Relaxed point defects in Ru4TeSe7 (P21)

Each is one defect in a periodic cell, named by the atoms that it adds and removes. Nearby atoms may have rearranged, and its site needn't be the most stable one. Unless it was free, the lattice is the bulk crystal's, which may come from another functional.

One Ru vacancy (Ru31Se56Te8, charge +2), loosely relaxed in r2SCAN+rVV10:
95
Lattice="0.0814 0 -12.0316 -12.0328 0 0.0397 0.0407 12.03 -6.0158" pbc="T T T"
Se -8.164 11.306 -17.242
Se -2.209 11.303 -17.227
Ru -2.965 9.038 -16.51
Ru 0.091 11.998 -16.479
Se -11.144 9.726 -15.769
Se -5.224 9.76 -15.796
Se -0.676 6.729 -14.291
Se -6.602 6.751 -14.245
Se -2.221 9.733 -14.245
Se -8.183 9.753 -14.247
Ru 0.089 8.984 -13.591
Ru -5.918 3.016 -13.517
Ru -8.865 6.032 -13.532
Ru -2.944 6.013 -13.51
Ru -5.931 9.035 -13.521
Se -9.627 2.269 -12.812
Se -3.665 2.283 -12.808
Te -11.192 5.268 -12.769
Se -5.21 5.301 -12.788
Se -9.631 8.301 -12.815
Se -3.675 8.306 -12.8
Te -11.208 11.298 -12.789
Se -5.219 11.313 -12.792
Te -0.681 8.278 -11.268
Se -6.66 2.286 -11.241
Te -0.667 2.277 -11.23
Se -8.2 5.301 -11.229
Se -2.248 5.284 -11.217
Se -6.658 8.306 -11.235
Se -8.199 11.307 -11.221
Se -2.247 11.296 -11.216
Ru -5.952 0.008 -10.508
Ru -8.944 3.014 -10.507
Ru -3.011 3.03 -10.486
Ru -5.946 6.026 -10.505
Ru 0.065 5.969 -10.473
Ru -8.924 9.021 -10.519
Ru -3.007 9.038 -10.494
Ru 0.07 11.993 -10.499
Se -9.671 0.726 -9.783
Se -3.698 0.733 -9.784
Se -5.282 3.745 -9.79
Se -9.659 6.738 -9.787
Se -3.693 6.752 -9.786
Se -5.266 9.764 -9.78
Se -11.163 3.761 -9.743
Se -11.189 9.731 -9.743
Se -0.77 0.717 -8.251
Se -2.347 3.756 -8.253
Se -0.73 6.698 -8.262
Se -6.642 0.733 -8.237
Se -8.214 3.731 -8.234
Se -6.653 6.756 -8.228
Se -8.226 9.744 -8.229
Se -2.252 9.729 -8.227
Ru -2.99 -0.001 -7.497
Ru -8.915 0.052 -7.505
Ru -5.967 3.02 -7.504
Ru -8.916 6.001 -7.518
Ru -2.993 5.997 -7.504
Ru -11.972 8.953 -7.527
Ru -5.969 9.03 -7.505
Ru -2.985 12.025 -7.495
Se -3.708 2.293 -6.799
Te -11.228 5.203 -6.768
Se -5.264 5.306 -6.77
Se -9.668 8.28 -6.794
Se -3.719 8.311 -6.784
Se -5.257 11.316 -6.777
Se -9.533 2.261 -6.724
Te -11.245 11.273 -6.744
Te -0.677 2.258 -5.303
Se -6.659 2.292 -5.207
Se -8.228 5.29 -5.208
Se -2.285 5.28 -5.203
Se -6.696 8.304 -5.22
Te -0.721 8.26 -5.246
Ru -5.982 0.012 -4.492
Ru -8.943 3 -4.493
Ru -3.013 3.019 -4.51
Ru -5.974 6.024 -4.489
Ru -8.964 9.015 -4.506
Ru -11.99 5.934 -4.446
Se -9.694 0.708 -3.762
Se -3.716 0.73 -3.77
Se -5.284 3.747 -3.752
Se -9.693 6.723 -3.777
Se -3.725 6.75 -3.762
Se -11.216 3.701 -3.726
Se -0.767 0.704 -2.252
Se -6.688 0.732 -2.213
Se -8.251 3.74 -2.194
Se -2.286 3.722 -2.218
Ru -8.95 0.005 -1.497
Ru -12.019 2.958 -1.513

One Ru vacancy (Ru31Se56Te8, charge +4), loosely relaxed in r2SCAN+rVV10:
95
Lattice="0.0814 0 -12.0316 -12.0328 0 0.0397 0.0407 12.03 -6.0158" pbc="T T T"
Se -8.173 11.316 -17.228
Se -2.225 11.308 -17.222
Ru -2.964 9.034 -16.509
Ru 0.071 12.026 -16.437
Se -11.141 9.732 -15.764
Se -5.228 9.759 -15.797
Se -0.682 6.734 -14.308
Se -6.596 6.751 -14.249
Se -2.237 9.717 -14.242
Se -8.183 9.759 -14.237
Ru 0.088 8.98 -13.595
Ru -5.916 3.018 -13.519
Ru -8.862 6.038 -13.528
Ru -2.941 6.011 -13.528
Ru -5.934 9.037 -13.518
Se -9.621 2.272 -12.809
Se -3.664 2.283 -12.822
Te -11.196 5.276 -12.798
Se -5.21 5.303 -12.794
Se -9.627 8.304 -12.811
Se -3.682 8.299 -12.802
Te -11.201 11.278 -12.759
Se -5.236 11.308 -12.788
Te -0.681 2.289 -11.253
Te -0.68 8.283 -11.278
Se -6.659 2.293 -11.248
Se -8.199 5.312 -11.226
Se -2.259 5.291 -11.234
Se -6.657 8.31 -11.233
Se -8.202 11.308 -11.206
Se -2.26 11.282 -11.206
Ru -5.965 0.012 -10.505
Ru -8.949 3.025 -10.492
Ru -3.012 3.035 -10.497
Ru -5.945 6.028 -10.508
Ru 0.058 5.97 -10.468
Ru -8.924 9.023 -10.512
Ru -3.007 9.027 -10.493
Ru -11.961 11.972 -10.44
Se -9.677 0.735 -9.763
Se -3.714 0.735 -9.791
Se -5.292 3.75 -9.798
Se -11.138 3.813 -9.826
Se -9.649 6.747 -9.784
Se -3.695 6.747 -9.795
Se -5.265 9.762 -9.778
Se -11.182 9.716 -9.732
Se -2.365 3.749 -8.287
Se -0.732 6.724 -8.277
Se -0.824 0.646 -8.235
Se -6.652 0.735 -8.234
Se -8.21 3.747 -8.227
Se -6.636 6.76 -8.229
Se -8.222 9.748 -8.222
Se -2.256 9.726 -8.224
Ru -3.003 0.003 -7.495
Ru -8.933 0.066 -7.486
Ru -5.972 3.02 -7.504
Ru -8.9 6.007 -7.517
Ru -2.971 5.986 -7.523
Ru -11.97 8.952 -7.518
Ru -5.966 9.029 -7.504
Ru -2.99 12.024 -7.493
Se -3.722 2.289 -6.804
Te -11.187 5.231 -6.791
Se -5.253 5.307 -6.775
Se -9.657 8.292 -6.788
Se -3.716 8.31 -6.787
Se -5.265 11.317 -6.773
Se -9.515 2.272 -6.681
Te -11.25 11.274 -6.724
Te -0.673 2.2 -5.288
Se -6.648 2.288 -5.201
Se -8.215 5.293 -5.201
Se -2.27 5.268 -5.222
Se -6.698 8.307 -5.214
Te -0.721 8.259 -5.241
Ru -5.984 0.005 -4.487
Ru -8.935 3.001 -4.479
Ru -3.005 3.007 -4.534
Ru -11.975 5.918 -4.468
Ru -5.96 6.021 -4.494
Ru -8.964 9.025 -4.499
Se -3.72 0.722 -3.772
Se -9.683 6.723 -3.779
Se -3.714 6.742 -3.778
Se -9.69 0.701 -3.744
Se -11.204 3.692 -3.743
Se -5.277 3.744 -3.747
Se -6.69 0.731 -2.208
Se -0.774 0.696 -2.235
Se -8.247 3.744 -2.184
Se -2.284 3.718 -2.235
Ru -8.954 0.008 -1.479
Ru -12.019 2.955 -1.529

One Ru vacancy (Ru31Se56Te8, charge -2), loosely relaxed in r2SCAN+rVV10:
95
Lattice="0.0814 0 -12.0316 -12.0328 0 0.0397 0.0407 12.03 -6.0158" pbc="T T T"
Se -8.15 11.305 -17.245
Se -2.218 11.322 -17.2
Ru -2.96 9.018 -16.492
Ru -11.902 11.991 -16.448
Se -11.142 9.73 -15.759
Se -5.203 9.781 -15.78
Se -0.68 6.715 -14.277
Se -6.6 6.757 -14.249
Se -2.174 9.73 -14.24
Se -8.18 9.754 -14.248
Ru 0.093 8.954 -13.59
Ru -5.927 3.019 -13.519
Ru -8.859 6.03 -13.537
Ru -2.942 6.004 -13.496
Ru -5.938 9.045 -13.519
Se -9.632 2.268 -12.818
Se -3.673 2.286 -12.804
Te -11.189 5.261 -12.766
Se -5.207 5.304 -12.789
Se -9.629 8.294 -12.813
Se -3.641 8.334 -12.808
Te -11.236 11.3 -12.795
Se -5.202 11.316 -12.764
Te -0.681 2.248 -11.26
Te -0.683 8.276 -11.261
Se -6.661 2.286 -11.237
Se -8.196 5.289 -11.236
Se -2.239 5.28 -11.21
Se -6.652 8.303 -11.243
Se -8.207 11.307 -11.238
Se -2.244 11.272 -11.204
Ru -5.929 0.017 -10.529
Ru -8.928 3.002 -10.528
Ru -3.016 3.018 -10.519
Ru -5.943 6.023 -10.508
Ru 0.066 5.974 -10.483
Ru -8.918 9.017 -10.524
Ru -2.998 9.047 -10.462
Ru 0.053 11.976 -10.466
Se -9.658 0.718 -9.787
Se -3.688 0.762 -9.775
Se -5.262 3.748 -9.78
Se -9.663 6.736 -9.787
Se -3.693 6.752 -9.774
Se -5.264 9.77 -9.779
Se -11.193 3.72 -9.744
Se -11.183 9.734 -9.749
Se -0.755 0.71 -8.291
Se -0.73 6.722 -8.267
Se -6.615 0.723 -8.204
Se -8.226 3.733 -8.242
Se -2.283 3.697 -8.213
Se -6.65 6.757 -8.231
Se -2.252 9.74 -8.214
Se -8.22 9.756 -8.238
Ru -8.911 0.015 -7.522
Ru -11.963 2.954 -7.526
Ru -5.966 3.048 -7.494
Ru -8.912 6.031 -7.524
Ru -2.992 6.02 -7.493
Ru -11.98 8.978 -7.531
Ru -5.965 9.038 -7.507
Ru -2.991 12.025 -7.487
Se -9.675 2.27 -6.804
Se -3.738 2.304 -6.774
Se -5.256 5.31 -6.777
Se -9.671 8.291 -6.799
Se -3.713 8.307 -6.771
Se -5.253 11.321 -6.775
Te -11.24 5.261 -6.748
Te -11.235 11.278 -6.744
Te -0.741 2.236 -5.26
Se -6.702 2.291 -5.225
Se -8.238 5.29 -5.221
Se -2.286 5.281 -5.2
Se -6.689 8.312 -5.217
Te -0.72 8.271 -5.247
Ru -6.008 0.003 -4.5
Ru -8.966 3.003 -4.51
Ru -3.051 3.05 -4.485
Ru -5.985 6.027 -4.492
Ru 0.026 5.968 -4.463
Ru -8.962 9.015 -4.508
Se -9.709 0.717 -3.777
Se -3.717 0.71 -3.785
Se -5.304 3.75 -3.759
Se -9.703 6.732 -3.77
Se -3.726 6.751 -3.752
Se -11.239 3.707 -3.737
Se -6.689 0.742 -2.219
Se -0.769 0.704 -2.246
Se -8.265 3.737 -2.223
Se -2.291 3.72 -2.211
Ru -8.948 0.013 -1.507
Ru -12.019 2.957 -1.51

One Ru vacancy (Ru31Se56Te8, charge +3, atomic moments summing to 0.9 μB), loosely relaxed in r2SCAN+rVV10:
95
Lattice="0.0814 0 -12.0316 -12.0328 0 0.0397 0.0407 12.03 -6.0158" pbc="T T T"
Se -8.165 11.309 -17.234
Se -2.217 11.302 -17.225
Ru -2.962 9.032 -16.508
Ru 0.08 12.013 -16.461
Se -11.144 9.731 -15.769
Se -5.225 9.76 -15.798
Se -0.678 6.732 -14.301
Se -6.599 6.752 -14.247
Se -2.228 9.726 -14.242
Se -8.182 9.755 -14.242
Ru 0.09 8.983 -13.595
Ru -5.919 3.019 -13.516
Ru -8.863 6.036 -13.532
Ru -2.941 6.011 -13.521
Ru -5.931 9.037 -13.52
Se -9.625 2.272 -12.808
Se -3.666 2.283 -12.818
Te -11.193 5.272 -12.785
Se -5.209 5.303 -12.791
Se -9.629 8.303 -12.813
Se -3.677 8.302 -12.802
Te -11.211 11.288 -12.771
Se -5.229 11.311 -12.789
Te -0.68 8.282 -11.274
Se -6.66 2.29 -11.242
Te -0.676 2.286 -11.239
Se -8.203 5.307 -11.228
Se -2.253 5.29 -11.227
Se -6.658 8.309 -11.236
Se -8.2 11.309 -11.214
Se -2.252 11.29 -11.209
Ru -5.955 0.012 -10.505
Ru -8.946 3.019 -10.497
Ru -3.015 3.035 -10.495
Ru -5.948 6.027 -10.509
Ru 0.062 5.97 -10.475
Ru -8.925 9.024 -10.515
Ru -3.007 9.034 -10.495
Ru 0.071 11.986 -10.486
Se -9.675 0.731 -9.776
Se -3.703 0.735 -9.787
Se -5.288 3.749 -9.793
Se -11.153 3.789 -9.778
Se -9.655 6.745 -9.786
Se -3.695 6.751 -9.793
Se -5.266 9.762 -9.779
Se -11.187 9.725 -9.736
Se -2.354 3.751 -8.275
Se -0.731 6.707 -8.272
Se -6.649 0.733 -8.235
Se -0.8 0.678 -8.246
Se -8.211 3.741 -8.232
Se -6.641 6.76 -8.231
Se -8.223 9.747 -8.226
Se -2.254 9.726 -8.226
Ru -2.997 0.003 -7.493
Ru -8.931 0.06 -7.497
Ru -5.97 3.02 -7.503
Ru -8.902 6.005 -7.519
Ru -2.984 5.989 -7.516
Ru -11.97 8.95 -7.522
Ru -5.966 9.03 -7.503
Ru -2.988 12.023 -7.493
Se -3.714 2.294 -6.802
Te -11.199 5.221 -6.781
Se -5.261 5.307 -6.771
Se -9.661 8.287 -6.792
Se -3.716 8.309 -6.784
Se -5.261 11.317 -6.774
Se -9.517 2.266 -6.699
Te -11.247 11.271 -6.734
Te -0.675 2.231 -5.298
Se -6.651 2.289 -5.202
Se -8.223 5.292 -5.203
Se -2.281 5.272 -5.215
Se -6.696 8.305 -5.216
Te -0.719 8.255 -5.244
Ru -5.982 0.009 -4.487
Ru -8.937 2.999 -4.486
Ru -3.01 3.012 -4.52
Ru -11.985 5.918 -4.458
Ru -5.97 6.021 -4.49
Ru -8.965 9.019 -4.502
Se -9.691 0.703 -3.751
Se -3.717 0.726 -3.77
Se -9.69 6.723 -3.778
Se -3.722 6.743 -3.771
Se -11.209 3.691 -3.733
Se -5.28 3.745 -3.749
Se -6.689 0.733 -2.209
Se -0.771 0.7 -2.241
Se -8.25 3.743 -2.188
Se -2.284 3.719 -2.226
Ru -8.952 0.007 -1.485
Ru -12.018 2.956 -1.52

One Ru vacancy (Ru31Se56Te8, charge +5, atomic moments summing to 0.9 μB), loosely relaxed in r2SCAN+rVV10:
95
Lattice="0.0814 0 -12.0316 -12.0328 0 0.0397 0.0407 12.03 -6.0158" pbc="T T T"
Se -8.168 11.311 -17.231
Se -2.223 11.305 -17.22
Ru -2.962 9.03 -16.504
Ru 0.074 12.024 -16.439
Se -11.142 9.732 -15.761
Se -5.226 9.758 -15.799
Se -0.684 6.738 -14.305
Se -6.599 6.753 -14.248
Se -2.238 9.722 -14.238
Se -8.183 9.756 -14.238
Ru 0.085 8.983 -13.593
Ru -5.919 3.022 -13.518
Ru -8.866 6.038 -13.532
Ru -2.941 6.014 -13.524
Ru -5.936 9.039 -13.521
Se -9.62 2.271 -12.819
Se -3.666 2.282 -12.825
Te -11.201 5.278 -12.797
Se -5.211 5.307 -12.795
Se -9.626 8.305 -12.81
Se -3.682 8.3 -12.801
Te -11.204 11.281 -12.762
Se -5.234 11.308 -12.79
Se -6.653 2.29 -11.254
Te -0.672 2.283 -11.26
Te -0.676 8.281 -11.278
Se -8.196 5.313 -11.234
Se -2.262 5.293 -11.233
Se -6.654 8.308 -11.233
Se -8.202 11.305 -11.207
Se -2.259 11.28 -11.204
Ru -5.962 0.012 -10.508
Ru -8.942 3.021 -10.5
Ru -3.004 3.032 -10.496
Ru -5.945 6.025 -10.507
Ru 0.05 5.958 -10.451
Ru -8.924 9.022 -10.513
Ru -3.007 9.023 -10.49
Ru -11.958 11.97 -10.441
Se -11.111 3.813 -9.851
Se -9.672 0.726 -9.773
Se -3.71 0.73 -9.791
Se -5.296 3.746 -9.802
Se -9.648 6.746 -9.785
Se -3.696 6.749 -9.793
Se -5.268 9.765 -9.78
Se -11.182 9.716 -9.729
Se -2.418 3.766 -8.298
Se -0.728 6.725 -8.266
Se -0.82 0.648 -8.238
Se -6.645 0.732 -8.238
Se -8.203 3.752 -8.236
Se -6.631 6.761 -8.229
Se -8.221 9.748 -8.223
Se -2.257 9.725 -8.223
Ru -3.002 0.007 -7.492
Ru -8.93 0.071 -7.491
Ru -5.969 3.019 -7.505
Ru -8.895 6.006 -7.521
Ru -2.97 5.983 -7.513
Ru -11.968 8.952 -7.517
Ru -5.96 9.027 -7.501
Ru -2.987 12.023 -7.49
Se -3.724 2.284 -6.795
Te -11.18 5.238 -6.779
Se -5.259 5.306 -6.771
Se -9.653 8.291 -6.793
Se -3.719 8.311 -6.786
Se -5.262 11.318 -6.775
Se -9.471 2.259 -6.689
Te -11.246 11.272 -6.725
Te -0.692 2.198 -5.268
Se -6.648 2.29 -5.197
Se -8.217 5.298 -5.2
Se -2.275 5.274 -5.209
Se -6.702 8.309 -5.211
Te -0.718 8.262 -5.239
Ru -5.986 0.007 -4.488
Ru -8.954 3.004 -4.491
Ru -3.014 3.008 -4.53
Ru -11.981 5.92 -4.461
Ru -5.961 6.02 -4.492
Ru -8.967 9.026 -4.502
Se -3.722 0.718 -3.769
Se -9.687 6.725 -3.781
Se -3.719 6.745 -3.772
Se -9.687 0.7 -3.746
Se -11.216 3.698 -3.738
Se -5.286 3.746 -3.739
Se -6.688 0.732 -2.207
Se -0.773 0.693 -2.234
Se -8.251 3.743 -2.19
Se -2.288 3.721 -2.228
Ru 0.009 2.954 -1.571
Ru -8.952 0.01 -1.48

One Ru vacancy (Ru31Se56Te8, charge -1, atomic moments summing to 0.9 μB), relaxed in r2SCAN+rVV10:
95
Lattice="0.0814 0 -12.0316 -12.0328 0 0.0397 0.0407 12.03 -6.0158" pbc="T T T"
Se -8.156 11.303 -17.248
Se -2.222 11.321 -17.211
Ru -2.957 9.025 -16.487
Ru -11.912 11.988 -16.452
Se -11.141 9.731 -15.763
Se -5.205 9.779 -15.786
Se -0.675 6.712 -14.278
Se -8.179 9.755 -14.251
Se -6.599 6.761 -14.245
Se -2.161 9.707 -14.246
Ru -5.929 3.024 -13.521
Ru -8.855 6.034 -13.534
Ru -2.939 6.008 -13.498
Ru -11.931 8.957 -13.55
Ru -5.922 9.059 -13.513
Se -9.632 2.271 -12.819
Se -3.676 2.289 -12.806
Te -11.185 5.261 -12.766
Se -5.205 5.308 -12.786
Se -9.618 8.294 -12.808
Se -3.643 8.333 -12.803
Te -11.23 11.29 -12.781
Se -5.233 11.32 -12.758
Te -0.682 2.251 -11.265
Te -0.679 8.276 -11.259
Se -6.66 2.287 -11.241
Se -8.197 5.288 -11.233
Se -2.24 5.281 -11.21
Se -6.647 8.303 -11.237
Se -8.209 11.308 -11.232
Se -2.244 11.273 -11.193
Ru -5.937 0.018 -10.526
Ru -8.929 2.998 -10.527
Ru -3.015 3.018 -10.519
Ru -5.944 6.022 -10.506
Ru 0.065 5.972 -10.485
Ru -8.912 9.016 -10.518
Ru -2.997 9.044 -10.46
Ru 0.057 11.976 -10.464
Se -9.658 0.715 -9.79
Se -3.689 0.76 -9.788
Se -5.264 3.747 -9.784
Se -9.663 6.734 -9.788
Se -3.693 6.749 -9.773
Se -5.261 9.768 -9.775
Se -11.195 3.719 -9.748
Se -11.179 9.733 -9.747
Se -0.734 0.7 -8.299
Se -0.733 6.716 -8.269
Se -6.622 0.734 -8.218
Se -8.234 3.735 -8.243
Se -2.282 3.7 -8.215
Se -6.653 6.757 -8.23
Se -2.248 9.737 -8.212
Se -8.218 9.757 -8.233
Ru 0.05 2.943 -7.574
Ru -8.912 0.015 -7.521
Ru -5.974 3.04 -7.5
Ru -8.914 6.028 -7.525
Ru -2.997 6.017 -7.489
Ru -11.975 8.972 -7.531
Ru -5.964 9.038 -7.503
Ru -2.99 12.026 -7.488
Se -9.677 2.271 -6.802
Se -3.749 2.323 -6.767
Te -11.24 5.257 -6.752
Se -5.263 5.313 -6.776
Se -9.668 8.288 -6.798
Se -3.709 8.307 -6.771
Se -5.254 11.323 -6.777
Te -11.233 11.275 -6.749
Te -0.739 2.237 -5.255
Se -6.702 2.292 -5.224
Se -8.241 5.292 -5.221
Se -2.285 5.282 -5.197
Se -6.691 8.312 -5.217
Te -0.717 8.271 -5.249
Ru -5.999 0.005 -4.498
Ru -8.965 3.002 -4.509
Ru -3.053 3.044 -4.488
Ru -5.988 6.03 -4.49
Ru 0.027 5.967 -4.467
Ru -8.961 9.015 -4.508
Se -9.706 0.72 -3.774
Se -3.713 0.712 -3.776
Se -5.307 3.752 -3.761
Se -9.7 6.731 -3.768
Se -3.728 6.749 -3.755
Se -11.237 3.709 -3.739
Se -6.689 0.745 -2.218
Se -0.769 0.705 -2.244
Se -8.267 3.741 -2.223
Se -2.294 3.722 -2.212
Ru -8.947 0.015 -1.508
Ru -12.019 2.958 -1.515

One Te vacancy (Ru32Se56Te7, charge +2), loosely relaxed in r2SCAN+rVV10:
95
Lattice="0.0814 0 -12.0316 -12.0328 0 0.0397 0.0407 12.03 -6.0158" pbc="T T T"
Se -8.142 11.313 -17.251
Se -2.174 11.354 -17.221
Ru -2.965 9.058 -16.508
Ru -11.878 11.971 -16.425
Se -11.152 9.77 -15.774
Se -5.225 9.765 -15.793
Se -0.689 6.752 -14.285
Se -6.597 6.753 -14.249
Se -2.224 9.745 -14.236
Se -8.179 9.757 -14.249
Ru 0.09 9.006 -13.593
Ru -5.916 3.017 -13.515
Ru -8.852 6.039 -13.539
Ru -2.941 6.018 -13.512
Ru -5.924 9.03 -13.52
Se -9.644 2.261 -12.836
Se -3.619 2.282 -12.769
Te -11.172 5.278 -12.806
Se -5.204 5.301 -12.799
Se -9.624 8.306 -12.825
Se -3.671 8.305 -12.795
Se -5.219 11.31 -12.782
Te -11.187 11.295 -12.746
Te -0.671 8.255 -11.263
Se -6.66 2.28 -11.243
Se -8.195 5.294 -11.239
Se -2.256 5.254 -11.234
Se -6.653 8.3 -11.235
Se -8.194 11.305 -11.223
Se -2.245 11.292 -11.196
Ru -5.942 0.009 -10.506
Ru -9.012 3.006 -10.52
Ru 0.069 5.862 -10.499
Ru -5.922 6.006 -10.509
Ru -8.924 9.01 -10.524
Ru -3.003 9.028 -10.489
Ru 0.069 11.985 -10.467
Ru -3.053 3.031 -10.435
Se -9.65 0.696 -9.767
Se -11.19 3.706 -9.768
Se -5.236 3.739 -9.776
Se -9.647 6.726 -9.797
Se -3.676 6.749 -9.771
Se -5.262 9.759 -9.777
Se -3.705 0.737 -9.747
Se -11.185 9.724 -9.745
Se -0.758 0.689 -8.268
Se -0.725 6.711 -8.277
Se -6.642 0.729 -8.227
Se -8.219 3.734 -8.233
Se -2.296 3.741 -8.217
Se -6.643 6.747 -8.23
Se -8.22 9.745 -8.235
Se -2.253 9.736 -8.221
Ru 0.037 2.954 -7.697
Ru -8.902 0.022 -7.512
Ru -2.999 -0.001 -7.472
Ru -5.96 3.013 -7.514
Ru -8.905 6.022 -7.522
Ru -2.985 6.012 -7.485
Ru -11.979 8.971 -7.535
Ru -5.966 9.031 -7.504
Se -9.665 2.274 -6.809
Se -3.717 2.281 -6.755
Te -11.236 5.263 -6.751
Se -5.254 5.304 -6.773
Se -9.665 8.289 -6.804
Se -3.712 8.314 -6.778
Se -5.25 11.316 -6.775
Te -11.222 11.273 -6.737
Te -0.717 2.253 -5.258
Te -0.727 8.274 -5.252
Se -6.703 2.291 -5.221
Se -8.241 5.296 -5.21
Se -2.292 5.287 -5.187
Se -6.701 8.305 -5.218
Ru -5.981 0.011 -4.487
Ru -8.98 3.004 -4.488
Ru -3.047 3.023 -4.475
Ru -5.983 6.023 -4.49
Ru 0.023 5.96 -4.456
Ru -8.971 9.038 -4.509
Se -9.699 0.708 -3.765
Se -5.302 3.747 -3.758
Se -9.699 6.744 -3.773
Se -3.73 6.766 -3.765
Se -3.724 0.73 -3.748
Se -11.237 3.723 -3.699
Se -6.681 0.734 -2.212
Se -0.768 0.728 -2.194
Se -8.247 3.737 -2.207
Se -2.284 3.735 -2.216
Ru -12.004 2.995 -1.551
Ru -8.943 0.007 -1.5
Ru -3.02 -0.001 -1.458

One Te vacancy (Ru32Se56Te7, charge +1, atomic moments summing to 0.9 μB), loosely relaxed in r2SCAN+rVV10:
95
Lattice="0.0814 0 -12.0316 -12.0328 0 0.0397 0.0407 12.03 -6.0158" pbc="T T T"
Se -8.141 11.311 -17.254
Se -2.169 11.355 -17.224
Ru -2.961 9.057 -16.505
Ru -11.872 11.985 -16.439
Se -11.153 9.78 -15.78
Se -5.221 9.765 -15.792
Se -0.686 6.748 -14.287
Se -8.18 9.757 -14.251
Se -6.599 6.755 -14.246
Se -2.217 9.75 -14.236
Ru -11.938 9.006 -13.559
Ru -5.912 3.018 -13.513
Ru -8.854 6.037 -13.54
Ru -2.942 6.019 -13.506
Ru -5.924 9.033 -13.518
Se -9.64 2.265 -12.826
Se -3.616 2.284 -12.762
Te -11.175 5.284 -12.791
Se -5.202 5.3 -12.795
Se -9.623 8.304 -12.82
Se -3.669 8.308 -12.794
Te -11.194 11.299 -12.751
Se -5.215 11.314 -12.781
Te -0.668 8.26 -11.266
Se -6.656 2.282 -11.239
Se -8.2 5.28 -11.238
Se -2.246 5.253 -11.225
Se -6.653 8.293 -11.234
Se -8.199 11.301 -11.225
Se -2.245 11.294 -11.195
Ru -5.938 0.008 -10.504
Ru -8.97 2.986 -10.534
Ru 0.052 5.902 -10.506
Ru -5.926 6.004 -10.507
Ru -8.918 9.004 -10.521
Ru -3.001 9.031 -10.489
Ru 0.066 11.987 -10.464
Ru -3.035 3.029 -10.426
Se -11.276 3.615 -9.853
Se -9.643 0.698 -9.772
Se -5.226 3.735 -9.774
Se -9.665 6.707 -9.795
Se -3.679 6.747 -9.772
Se -5.259 9.759 -9.778
Se -3.699 0.737 -9.744
Se -11.18 9.727 -9.749
Se -0.747 0.705 -8.279
Se -0.725 6.71 -8.278
Se -6.645 0.732 -8.226
Se -8.234 3.733 -8.249
Se -2.286 3.739 -8.203
Se -6.645 6.746 -8.231
Se -8.218 9.746 -8.234
Se -2.249 9.738 -8.223
Ru 0.027 2.95 -7.638
Ru -8.904 0.019 -7.513
Ru -2.994 -0.001 -7.472
Ru -5.964 3.014 -7.51
Ru -8.905 6.022 -7.524
Ru -2.989 6.013 -7.483
Ru -11.977 8.972 -7.537
Ru -5.964 9.03 -7.505
Se -9.678 2.278 -6.81
Se -3.72 2.284 -6.754
Te -11.236 5.251 -6.765
Se -5.257 5.304 -6.771
Se -9.667 8.287 -6.807
Se -3.71 8.314 -6.777
Se -5.247 11.315 -6.772
Te -11.215 11.276 -6.743
Te -0.723 8.276 -5.256
Se -6.708 2.291 -5.221
Te -0.721 2.256 -5.248
Se -8.242 5.295 -5.213
Se -2.288 5.289 -5.188
Se -6.702 8.307 -5.22
Ru -5.986 0.009 -4.486
Ru -8.978 3.003 -4.491
Ru -3.05 3.028 -4.467
Ru -5.985 6.029 -4.488
Ru 0.025 5.965 -4.46
Ru -8.972 9.036 -4.512
Se -9.701 0.711 -3.765
Se -5.305 3.753 -3.757
Se -9.701 6.744 -3.773
Se -3.728 6.765 -3.76
Se -3.728 0.735 -3.748
Se -11.24 3.724 -3.691
Se -6.677 0.737 -2.211
Se -0.766 0.733 -2.19
Se -8.249 3.736 -2.209
Se -2.282 3.739 -2.209
Ru -8.937 0.011 -1.505
Ru -3.02 0.002 -1.46
Ru -12.003 3 -1.534
